Relaxed structures from a DFT study of one added water molecule (whole or as two hydroxyls) in amorphous In-Ga-Zn oxide (In:Ga:Zn = 3:2:1)

They can include metastable forms and reference structures, such as a clean host or a free molecule. Learned potentials proposed many of the starting structures, and made any amorphous part.

A periodic cell (Ga24H2In36O103Zn12), relaxed in r2SCAN:
177
Lattice="13.0773 0 0 0 13.0773 0 0 0 13.0773" pbc="T T T"
In 1.544 0.615 0.017
O 10.674 13.056 0.077
In 1.06 3.882 0.341
O 5.326 6.715 0.511
In 10.581 9.369 0.547
O 0.865 10.414 0.513
O 10.093 2.522 0.64
Ga 11.664 1.353 0.764
In 8.747 12.833 0.779
In 8.87 5.169 0.951
O 12.571 8.155 0.961
O 2.909 4.811 1.104
O 3.176 8.914 1.079
O 2.764 12.356 1.198
O 1.964 2.203 1.339
O 7.668 11.149 1.336
O 0.056 0.207 1.474
O 4.884 1.391 1.47
Zn 7.685 8.495 1.488
Ga 1.241 8.747 1.585
In 6.816 2.297 1.743
O 5.439 3.994 1.807
O 11.011 10.853 2.043
O 0.05 4.491 2.058
O 10.418 5.843 2.144
In 12.386 6.419 2.248
O 7.834 6.652 2.168
In 12.992 11.385 2.245
O 6.067 9.259 2.331
In 3.649 2.93 2.35
O 9.517 8.726 2.442
Zn 4.201 12.852 2.363
O 8.656 0.854 2.502
O 8.334 3.707 2.455
In 5.958 5.897 2.501
O 1.378 7.035 2.452
O 11.482 1.931 2.614
Ga 9.687 2.422 2.611
Ga 4.327 8.675 2.603
Ga 2.718 5.803 2.655
Zn 1.276 0.918 2.951
O 4.201 6.879 3.134
O 0.815 9.689 3.141
Ga 6.827 10.869 3.106
Ga 12.569 3.271 3.268
O 5.784 12.404 3.334
Ga 10.056 10.179 3.492
O 3.175 1 3.615
In 9.513 6.96 3.702
O 6.413 2.184 3.877
O 3.082 4.385 3.906
O 8.604 11.211 3.937
O 0.78 2.356 4.105
O 3.703 9.596 4.066
O 0.655 12.306 4.095
Zn 9.173 0.116 4.29
O 11.854 6.987 4.261
O 6.333 5.181 4.449
O 9.381 2.275 4.539
O 11.583 4.005 4.616
Zn 12.828 8.68 4.576
Zn 2.023 10.581 4.582
Ga 6.158 0.563 4.662
In 7.705 3.642 4.703
H 10.059 4.68 4.715
O 11.179 9.741 4.868
O 9.29 5.229 5.032
O 6.354 10.353 4.996
Zn 1.924 3.447 5.162
O 10.834 13.008 5.339
Ga 3.2 0.517 5.368
O 8.764 8.125 5.385
Ga 4.901 9.367 5.493
Ga 12.68 12.765 5.505
In 4.731 5.739 5.568
O 7.658 0.031 5.673
O 5.678 7.677 5.681
In 10.952 2.247 5.88
O 1.047 9.427 5.876
Zn 7.864 11.033 5.894
O 2.84 11.892 5.873
O 4.903 0.847 5.972
In 12.099 5.457 5.976
O 2.93 6.429 6.088
O 12.712 1.289 6.522
O 2.45 1.878 6.461
Ga 7.297 7.906 6.5
In 10.346 8.869 6.599
Zn 2.364 8.123 6.727
O 8.003 3.321 6.849
O 0.85 3.896 6.789
O 0.364 6.672 6.857
O 3.849 9.485 7.028
O 12.643 11.697 7.032
O 9.349 10.75 7.095
O 10.979 3.859 7.237
O 4.873 4.313 7.209
O 10.846 6.843 7.229
Zn 1.824 5.446 7.348
In 7.894 1.168 7.418
In 9.408 5.233 7.409
Ga 0.868 2.172 7.547
Ga 0.502 10.151 7.525
Ga 3.475 11.35 7.537
In 4.191 2.176 7.625
O 7.708 6.398 7.561
In 10.726 12.31 7.593
O 9.977 1.214 7.651
O 7.144 9.221 7.791
O 11.92 9.23 8.025
Zn 6.598 3.719 8.051
Ga 12.619 7.466 8.296
O 6.091 1.674 8.357
O 1.283 8.521 8.4
O 5.105 11.226 8.435
O 3.664 0.197 8.552
O 1.894 11.071 8.565
O 7.605 12.64 8.841
O 2.428 5.967 9.039
O 5.34 7.197 9.019
Ga 5.575 12.922 9.009
In 5.423 9.283 9.147
In 8.372 10.595 9.084
In 10.37 2.664 9.172
In 4.363 5.259 9.225
O 0.866 1.409 9.253
O 3.578 3.227 9.306
Ga 7.03 6.582 9.275
O 9.708 4.779 9.486
O 10.435 11.566 9.545
O 6.498 4.777 9.636
O 9.566 8.963 9.765
O 12.547 6.648 9.95
In 2.047 12.787 9.908
O 12.147 3.344 10.046
Zn 11.291 9.802 9.962
O 8.43 2.484 10.05
In 2.096 9.2 10.159
O 11.001 0.957 10.495
O 6.928 9.946 10.494
O 5.824 0.109 10.786
Ga 12.699 1.688 10.764
O 7.961 6.715 10.825
O 0.006 9.463 10.763
In 7.763 0.779 10.885
In 11.404 5.1 10.88
In 1.674 5.587 10.873
O 4.086 9.078 10.896
Ga 3.303 2.654 10.998
In 8.183 4.42 10.996
O 3.938 5.625 11.338
Ga 9.021 8.12 11.285
O 2.154 11.033 11.294
Ga 10.561 12.391 11.339
O 0.339 12.826 11.414
O 2.987 0.849 11.526
O 1.824 3.598 11.491
O 1.852 7.605 11.724
O 8.641 12.129 11.705
In 12.757 7.66 11.94
Ga 0.188 10.968 11.918
O 4.799 2.79 12.03
O 11.335 10.765 12.046
O 10.651 7.777 12.166
O 9.925 4.675 12.26
O 13.069 5.506 12.282
In 3.943 7.523 12.305
In 6.994 10.725 12.394
In 5.047 0.686 12.593
O 12.901 2.127 12.632
O 8.429 9.073 12.817
O 7.25 4.431 12.85
In 5.119 4.673 12.851
O 7.241 1.111 13.046
In 3.262 10.773 13.028
O 5.16 11.574 12.971
H 10.132 3.265 13.059

A periodic cell (Ga24H2In36O103Zn12), relaxed in HSE06:
177
Lattice="13.0773 0 0 0 13.0773 0 0 0 13.0773" pbc="T T T"
In 1.543 0.614 0.018
O 10.656 13.061 0.085
In 1.05 3.876 0.341
O 5.309 6.711 0.508
In 10.586 9.373 0.544
O 0.856 10.422 0.519
O 10.099 2.53 0.628
Ga 11.663 1.351 0.755
In 8.731 12.864 0.773
O 12.588 8.138 0.948
In 8.878 5.167 0.954
O 2.882 4.807 1.112
O 3.174 8.931 1.067
O 2.782 12.366 1.17
O 1.952 2.202 1.331
O 7.66 11.185 1.324
O 0.056 0.2 1.47
O 4.875 1.405 1.479
Zn 7.679 8.473 1.488
Ga 1.241 8.749 1.582
In 6.802 2.298 1.763
O 5.438 3.998 1.791
O 0.007 4.495 2.026
O 11.034 10.815 2.042
O 10.409 5.879 2.135
O 7.817 6.634 2.176
In 12.996 11.386 2.245
In 3.628 2.955 2.312
In 12.383 6.426 2.25
O 6.066 9.276 2.307
O 8.333 3.701 2.44
O 9.506 8.722 2.441
Zn 4.186 12.878 2.379
O 8.666 0.859 2.502
In 5.947 5.882 2.512
O 1.376 7.038 2.456
O 11.48 1.949 2.595
Ga 9.686 2.423 2.603
Ga 4.333 8.678 2.582
Ga 2.717 5.809 2.656
Zn 1.259 0.922 2.96
O 4.205 6.885 3.109
O 0.822 9.696 3.135
Ga 6.827 10.878 3.093
Ga 12.556 3.288 3.261
O 5.777 12.403 3.342
Ga 10.051 10.169 3.483
O 3.154 0.995 3.625
In 9.502 6.961 3.699
O 6.446 2.178 3.882
O 3.065 4.375 3.88
O 8.61 11.214 3.918
O 0.767 2.376 4.087
O 3.719 9.589 4.051
O 0.624 12.307 4.096
Zn 9.176 0.126 4.289
O 11.861 6.988 4.253
O 9.398 2.292 4.534
O 6.305 5.152 4.452
O 11.59 4.021 4.621
Zn 12.827 8.693 4.562
Zn 2.035 10.563 4.593
Ga 6.157 0.564 4.662
In 7.711 3.642 4.709
H 10.054 4.685 4.713
O 11.166 9.73 4.861
O 9.285 5.23 5.02
O 6.369 10.335 4.98
Zn 1.925 3.434 5.156
Ga 3.205 0.514 5.375
O 8.77 8.12 5.393
O 10.82 13.013 5.359
Ga 4.913 9.359 5.476
Ga 12.661 12.764 5.511
In 4.758 5.745 5.617
O 7.657 0.033 5.669
O 5.695 7.673 5.692
In 10.948 2.259 5.888
O 1.04 9.423 5.884
Zn 7.878 11.039 5.868
O 2.848 11.89 5.877
O 4.904 0.86 5.963
In 12.088 5.478 5.966
O 2.95 6.421 6.109
O 12.706 1.295 6.511
O 2.461 1.867 6.473
Ga 7.309 7.911 6.514
In 10.352 8.871 6.592
Zn 2.367 8.121 6.735
O 7.998 3.307 6.844
O 0.87 3.88 6.794
O 0.354 6.652 6.878
O 3.847 9.488 6.993
O 12.621 11.695 7.034
O 9.348 10.741 7.093
O 10.97 3.865 7.228
O 4.877 4.315 7.232
O 10.839 6.846 7.21
In 7.888 1.154 7.411
In 9.418 5.237 7.418
Zn 1.823 5.439 7.36
Ga 0.869 2.161 7.539
Ga 0.496 10.153 7.527
Ga 3.466 11.324 7.538
In 4.19 2.16 7.644
O 7.728 6.399 7.566
In 10.711 12.305 7.594
O 9.965 1.208 7.662
O 7.142 9.213 7.812
O 11.919 9.225 8.022
Zn 6.598 3.697 8.063
O 6.097 1.665 8.34
Ga 12.618 7.469 8.302
O 1.283 8.524 8.412
O 5.064 11.2 8.483
O 3.674 0.191 8.559
O 1.883 11.079 8.56
O 7.579 12.627 8.829
O 5.355 7.192 9.029
Ga 5.573 12.902 9.017
O 2.435 5.926 9.059
In 8.368 10.593 9.079
O 0.874 1.396 9.247
In 10.361 2.646 9.181
In 4.377 5.253 9.236
In 5.44 9.274 9.182
O 3.624 3.216 9.33
Ga 7.041 6.574 9.273
O 9.72 4.759 9.481
O 10.412 11.571 9.539
O 6.519 4.776 9.64
O 9.558 8.981 9.78
In 2.061 12.782 9.913
O 12.133 3.318 10.039
O 12.495 6.665 9.952
Zn 11.285 9.813 9.97
O 8.447 2.485 10.09
In 2.085 9.189 10.174
O 11.015 0.938 10.491
O 6.933 9.972 10.505
O 5.81 0.172 10.781
Ga 12.706 1.67 10.756
O 7.985 6.723 10.808
O 0.005 9.457 10.781
In 7.741 0.799 10.896
In 11.421 5.076 10.865
In 1.711 5.576 10.898
O 4.075 9.044 10.882
Ga 3.314 2.651 11.016
In 8.21 4.438 10.996
O 3.958 5.622 11.342
Ga 9.024 8.131 11.292
O 2.164 11.015 11.292
Ga 10.546 12.394 11.342
O 0.367 12.817 11.415
O 2.987 0.849 11.532
O 1.839 3.597 11.507
O 1.855 7.589 11.721
O 8.626 12.165 11.706
In 12.753 7.644 11.932
Ga 0.19 10.967 11.923
O 11.335 10.783 12.04
O 4.79 2.794 12.067
O 0.004 5.496 12.246
O 10.657 7.817 12.174
O 9.942 4.698 12.258
In 3.943 7.516 12.299
In 7.007 10.734 12.402
In 5.043 0.689 12.607
O 12.903 2.113 12.621
O 7.271 4.475 12.832
In 5.157 4.681 12.837
O 8.423 9.077 12.823
O 5.162 11.576 12.925
In 3.271 10.783 13.021
O 7.226 1.132 13.063
H 10.14 3.272 13.056

A periodic cell (Ga24H2In36O103Zn12), relaxed in r2SCAN:
177
Lattice="13.0773 0 0 0 13.0773 0 0 0 13.0773" pbc="T T T"
In 1.534 0.636 0.039
O 7.262 1.122 0.045
O 10.675 13.004 0.159
In 1.069 3.925 0.326
O 5.299 6.761 0.517
O 0.848 10.472 0.549
In 10.557 9.354 0.581
Ga 11.688 1.335 0.699
O 12.55 8.202 0.947
In 8.733 12.806 0.854
In 8.859 5.237 0.959
O 2.915 4.856 1.084
O 3.154 8.955 1.093
O 2.771 12.409 1.224
O 1.94 2.239 1.352
O 7.638 11.135 1.381
O 0.017 0.247 1.529
O 4.889 1.451 1.498
Zn 7.667 8.517 1.545
Ga 1.219 8.796 1.596
In 6.809 2.404 1.728
O 5.416 4.044 1.825
O 0.181 4.599 2.096
O 10.961 10.836 2.085
O 11.365 2.346 2.238
O 10.407 5.875 2.151
In 12.356 6.475 2.238
O 7.795 6.648 2.201
O 8.456 3.652 2.34
In 12.927 11.406 2.28
In 3.623 2.974 2.351
O 6.033 9.264 2.385
Zn 4.231 12.895 2.379
In 5.898 5.948 2.525
O 1.348 7.093 2.454
O 9.495 8.688 2.478
O 8.864 0.772 2.598
Ga 4.283 8.687 2.629
Ga 2.636 5.807 2.661
Ga 9.669 2.395 2.888
Zn 1.315 0.888 2.957
Ga 12.607 3.338 3.211
O 4.131 6.889 3.153
O 0.776 9.719 3.156
Ga 6.795 10.884 3.162
O 5.834 12.486 3.331
Ga 10.017 10.13 3.537
O 3.184 1.03 3.622
In 9.453 6.907 3.776
O 6.601 2.26 3.879
O 2.946 4.364 3.888
O 8.571 11.165 3.996
O 0.651 2.252 4.098
O 3.662 9.609 4.091
O 0.673 12.298 4.121
O 11.789 7.08 4.225
Zn 9.218 13.076 4.384
O 6.268 5.178 4.45
O 11.694 3.968 4.628
Zn 12.81 8.73 4.606
Zn 1.998 10.617 4.593
Ga 6.237 0.653 4.651
O 9.394 2.299 4.7
In 7.806 3.804 4.802
O 11.178 9.808 4.912
O 6.272 10.431 5.026
Zn 1.803 3.387 5.157
O 9.232 5.377 5.207
Ga 3.259 0.521 5.366
O 8.719 8.272 5.397
O 10.891 13.059 5.358
Ga 4.859 9.4 5.519
Ga 12.725 12.799 5.542
In 4.721 5.787 5.617
O 7.672 0.034 5.71
O 5.662 7.721 5.699
In 11.812 5.596 5.843
O 4.95 0.945 5.934
In 11.053 2.347 5.935
O 1.052 9.448 5.893
O 2.894 11.902 5.882
Zn 7.793 11.011 5.976
O 2.905 6.46 6.113
O 2.456 1.835 6.457
Ga 7.282 7.969 6.525
O 12.726 1.277 6.622
In 10.302 8.96 6.633
O 0.896 3.833 6.848
O 0.228 6.632 6.795
Zn 2.371 8.152 6.757
O 7.985 3.354 6.936
O 3.851 9.514 7.087
O 9.342 10.843 7.141
O 12.665 11.715 7.058
O 4.875 4.351 7.237
O 10.945 3.939 7.286
Zn 1.712 5.475 7.305
O 10.762 6.952 7.279
In 7.906 1.199 7.429
In 9.325 5.304 7.397
Ga 0.496 10.157 7.544
Ga 0.918 2.156 7.605
In 4.189 2.219 7.605
O 7.649 6.497 7.628
Ga 3.477 11.393 7.569
In 10.76 12.366 7.617
O 9.993 1.255 7.69
O 7.117 9.346 7.763
O 11.907 9.273 8.043
Zn 6.575 3.729 8.132
Ga 12.551 7.468 8.248
O 6.081 1.697 8.365
O 1.253 8.513 8.394
O 5.114 11.292 8.457
O 3.644 0.233 8.573
O 1.899 11.075 8.595
O 7.619 12.704 8.902
O 2.371 5.968 9.005
O 5.286 7.253 9.044
Ga 5.564 12.986 9.044
In 10.326 2.769 9.139
In 5.405 9.339 9.148
In 8.362 10.663 9.119
In 4.309 5.295 9.208
O 0.851 1.406 9.314
O 3.578 3.235 9.311
Ga 6.965 6.63 9.329
O 9.655 4.859 9.503
O 10.473 11.624 9.582
O 6.447 4.823 9.685
O 9.54 9.025 9.793
O 12.524 6.697 9.933
In 2.046 12.792 9.949
Zn 11.287 9.828 9.959
O 8.428 2.537 10.115
O 12.081 3.366 10.091
In 2.079 9.229 10.15
O 6.913 9.979 10.514
O 10.917 1.027 10.658
O 5.822 0.178 10.821
Ga 12.678 1.711 10.768
In 11.373 5.182 10.847
O 0 9.5 10.768
In 7.775 0.806 10.922
In 1.648 5.624 10.855
O 7.909 6.765 10.872
O 4.067 9.126 10.902
Ga 3.299 2.676 11.006
In 8.141 4.483 11.02
O 3.911 5.668 11.328
Ga 8.997 8.16 11.302
O 2.142 11.056 11.323
Ga 10.549 12.367 11.393
O 0.304 12.829 11.448
O 1.821 3.635 11.479
O 2.982 0.873 11.552
O 1.832 7.637 11.716
O 8.629 12.144 11.753
In 12.739 7.696 11.932
Ga 0.17 10.982 11.946
H 10.282 1.941 11.971
O 4.782 2.827 12.059
O 11.316 10.747 12.084
O 10.629 7.782 12.162
O 9.914 4.779 12.273
O 13.046 5.534 12.267
In 3.921 7.563 12.299
In 6.978 10.734 12.426
In 5.042 0.726 12.629
O 12.955 2.123 12.62
H 10.156 3.393 12.648
O 10.153 2.382 12.853
O 7.228 4.451 12.884
In 5.078 4.724 12.862
O 8.411 9.085 12.854
O 5.153 11.613 12.997
In 3.253 10.812 13.054

A periodic cell (Ga24H2In36O103Zn12), relaxed in HSE06:
177
Lattice="13.0773 0 0 0 13.0773 0 0 0 13.0773" pbc="T T T"
In 1.535 0.634 0.036
O 7.25 1.144 0.063
O 10.653 13.014 0.172
In 1.058 3.919 0.321
O 5.28 6.76 0.514
In 10.563 9.358 0.581
O 0.839 10.476 0.556
Ga 11.691 1.329 0.698
O 12.564 8.186 0.936
In 8.714 12.839 0.853
In 8.869 5.229 0.955
O 2.888 4.852 1.087
O 3.153 8.974 1.084
O 2.788 12.415 1.194
O 1.927 2.237 1.338
O 7.629 11.172 1.372
O 0.02 0.235 1.522
O 4.875 1.464 1.504
Zn 7.663 8.491 1.547
Ga 1.219 8.796 1.593
In 6.787 2.411 1.741
O 5.41 4.051 1.806
O 0.119 4.599 2.05
O 10.396 5.903 2.147
O 10.984 10.796 2.088
O 11.353 2.34 2.235
In 12.349 6.483 2.239
O 7.78 6.624 2.206
In 3.597 2.997 2.31
O 8.455 3.631 2.295
In 12.931 11.403 2.28
O 6.035 9.28 2.365
Zn 4.214 12.92 2.395
In 5.889 5.932 2.538
O 1.343 7.091 2.452
O 9.485 8.677 2.483
O 8.881 0.758 2.609
Ga 4.29 8.693 2.611
Ga 2.639 5.816 2.656
Ga 9.656 2.389 2.881
Zn 1.293 0.894 2.963
O 4.136 6.898 3.124
Ga 12.581 3.354 3.199
O 0.785 9.723 3.15
Ga 6.795 10.892 3.152
O 5.823 12.483 3.342
Ga 10.013 10.115 3.531
O 3.158 1.022 3.63
In 9.444 6.899 3.776
O 6.636 2.251 3.876
O 2.919 4.353 3.853
O 8.575 11.158 3.984
O 0.633 2.276 4.074
O 3.676 9.605 4.08
O 0.641 12.295 4.125
O 11.799 7.073 4.222
Zn 9.221 13.07 4.387
O 6.231 5.143 4.456
Ga 6.236 0.655 4.65
O 11.71 3.988 4.642
Zn 12.811 8.741 4.592
Zn 2.008 10.606 4.606
O 9.41 2.326 4.694
In 7.795 3.797 4.824
O 11.169 9.794 4.907
O 6.286 10.415 5.015
Zn 1.798 3.375 5.145
O 9.19 5.379 5.197
Ga 3.261 0.522 5.373
O 8.728 8.268 5.412
O 10.873 13.053 5.385
Ga 4.869 9.394 5.507
Ga 12.702 12.791 5.549
O 7.669 0.037 5.709
In 4.753 5.797 5.674
O 5.682 7.72 5.709
In 11.839 5.611 5.844
O 4.948 0.967 5.92
In 11.052 2.36 5.934
O 1.044 9.449 5.903
O 2.903 11.905 5.887
Zn 7.807 11.015 5.956
O 2.932 6.455 6.137
O 2.465 1.827 6.471
Ga 7.294 7.979 6.542
O 12.723 1.289 6.596
In 10.312 8.96 6.627
O 0.238 6.621 6.822
Zn 2.371 8.153 6.765
O 7.979 3.338 6.939
O 0.922 3.823 6.852
O 3.85 9.517 7.059
O 9.34 10.83 7.145
O 12.645 11.719 7.07
O 10.771 6.95 7.248
O 10.933 3.938 7.278
O 4.882 4.351 7.264
Zn 1.727 5.468 7.322
In 7.903 1.184 7.428
In 9.336 5.311 7.381
Ga 0.491 10.162 7.549
Ga 0.916 2.144 7.595
In 4.186 2.207 7.623
O 7.672 6.502 7.632
Ga 3.47 11.37 7.572
In 10.742 12.36 7.623
O 9.983 1.247 7.7
O 7.112 9.341 7.788
O 11.905 9.268 8.042
Zn 6.576 3.702 8.153
O 6.082 1.68 8.346
Ga 12.555 7.474 8.255
O 1.253 8.523 8.409
O 5.076 11.271 8.508
O 3.651 0.23 8.58
O 1.891 11.084 8.594
O 7.597 12.693 8.899
O 2.383 5.937 9.03
In 10.313 2.767 9.128
O 5.306 7.25 9.052
In 8.357 10.66 9.119
Ga 5.56 12.972 9.056
In 4.326 5.293 9.222
In 5.42 9.332 9.184
O 0.851 1.393 9.304
O 3.624 3.229 9.335
Ga 6.982 6.624 9.326
O 9.663 4.849 9.487
O 10.451 11.629 9.582
O 6.468 4.825 9.69
O 9.533 9.044 9.81
O 12.474 6.716 9.934
Zn 11.282 9.838 9.967
In 2.056 12.791 9.953
O 8.441 2.54 10.134
O 12.064 3.34 10.077
In 2.067 9.223 10.166
O 6.917 10.001 10.53
O 10.925 1.01 10.665
O 5.814 0.245 10.817
Ga 12.679 1.693 10.759
In 11.388 5.157 10.825
O 13.074 9.496 10.788
In 7.762 0.825 10.926
In 1.684 5.617 10.879
O 7.933 6.776 10.857
O 4.054 9.096 10.891
Ga 3.309 2.676 11.022
In 8.169 4.501 11.012
O 3.93 5.668 11.333
Ga 9 8.173 11.312
O 2.152 11.042 11.323
Ga 10.533 12.37 11.401
O 0.331 12.82 11.448
O 1.834 3.637 11.491
O 2.982 0.875 11.554
O 1.833 7.625 11.716
O 8.614 12.179 11.759
In 12.735 7.68 11.924
H 10.308 1.94 11.954
Ga 0.172 10.982 11.953
O 4.77 2.833 12.096
O 11.318 10.768 12.085
O 13.055 5.526 12.226
O 10.634 7.823 12.174
O 9.931 4.793 12.263
In 3.919 7.559 12.295
In 6.992 10.744 12.437
In 5.04 0.729 12.64
O 12.956 2.107 12.611
H 10.175 3.388 12.63
O 10.174 2.388 12.827
In 5.116 4.736 12.846
O 7.245 4.499 12.857
O 8.406 9.092 12.864
O 5.156 11.616 12.948
In 3.264 10.821 13.045
